Relaxed surfaces of TiPd7Pb2 (I4/mmm)

Miller indices refer to the conventional cell with roughly a = 4.0 Å, c = 21.8 Å. A slab's termination, or an adsorbate's site, needn't be the most stable one. Unless it was free, the lattice is the bulk crystal's, which may come from another functional.

A (001) slab (2 Pb, 7 Pd and 1 Ti atoms), relaxed in r2SCAN:
10
Lattice="3.9576 0 0 0 3.9576 0 0 0 23.2551" pbc="T T F"
Pb 0 0 7.452
Pd 1.979 1.979 7.767
Pd 1.979 0 9.759
Pd 0 1.979 9.759
Ti 0 0 11.628
Pd 1.979 1.979 11.628
Pd 1.979 0 13.497
Pd 0 1.979 13.497
Pd 1.979 1.979 15.488
Pb 0 0 15.803

A (001) slab (2 Pb, 7 Pd and 1 Ti atoms), relaxed in RPBE:
10
Lattice="4.0299 0 0 0 4.0299 0 0 0 23.463" pbc="T T F"
Pb 0 0 7.45
Pd 2.015 2.015 7.823
Pd 2.015 0 9.838
Pd 0 2.015 9.838
Ti 0 0 11.732
Pd 2.015 2.015 11.732
Pd 2.015 0 13.625
Pd 0 2.015 13.625
Pd 2.015 2.015 15.64
Pb 0 0 16.013

A (001) slab with H added as an adsorbate (1 H, 4 Pb, 14 Pd and 2 Ti atoms), relaxed in RPBE with the first 12 atoms held:
21
Lattice="4.0299 4.0299 0 -4.0299 4.0299 0 0 0 23.463" pbc="T T F"
Pb 0 0 6.2
Pb 0 4.03 6.2
Pd -2.015 2.015 6.573
Pd 2.015 2.015 6.573
Pd 0 2.015 8.588
Pd -2.015 4.03 8.588
Pd 2.015 4.03 8.588
Pd 0 6.045 8.588
Ti 0 0 10.482
Pd -2.015 2.015 10.482
Pd 2.015 2.015 10.482
Ti 0 4.03 10.482
Pd 0.012 2.016 12.375
Pd -2.016 4.044 12.376
Pd 2.014 4.017 12.375
Pd -0.014 6.046 12.377
Pd -2.018 2.017 14.372
Pd -2.011 6.043 14.535
Pb -0.003 0.004 14.736
Pb 0 4.03 14.729
H -1.998 6.029 16.155

A (001) slab with H added as an adsorbate (1 H, 4 Pb, 14 Pd and 2 Ti atoms), relaxed in RPBE with the first 12 atoms held:
21
Lattice="4.0299 4.0299 0 -4.0299 4.0299 0 0 0 23.463" pbc="T T F"
Pb 0 0 6.2
Pb 0 4.03 6.2
Pd -2.015 2.015 6.573
Pd 2.015 2.015 6.573
Pd 0 2.015 8.588
Pd -2.015 4.03 8.588
Pd 2.015 4.03 8.588
Pd 0 6.045 8.588
Ti 0 0 10.482
Pd -2.015 2.015 10.482
Pd 2.015 2.015 10.482
Ti 0 4.03 10.482
Pd 0 2.015 12.285
Pd -2.015 4.03 12.37
Pd 2.015 4.03 12.37
Pd 0 6.045 12.459
H 0 2.015 14.113
Pd -1.808 2.015 14.401
Pd 1.808 2.015 14.401
Pb 0 4.317 15.082
Pb 0 7.772 15.082
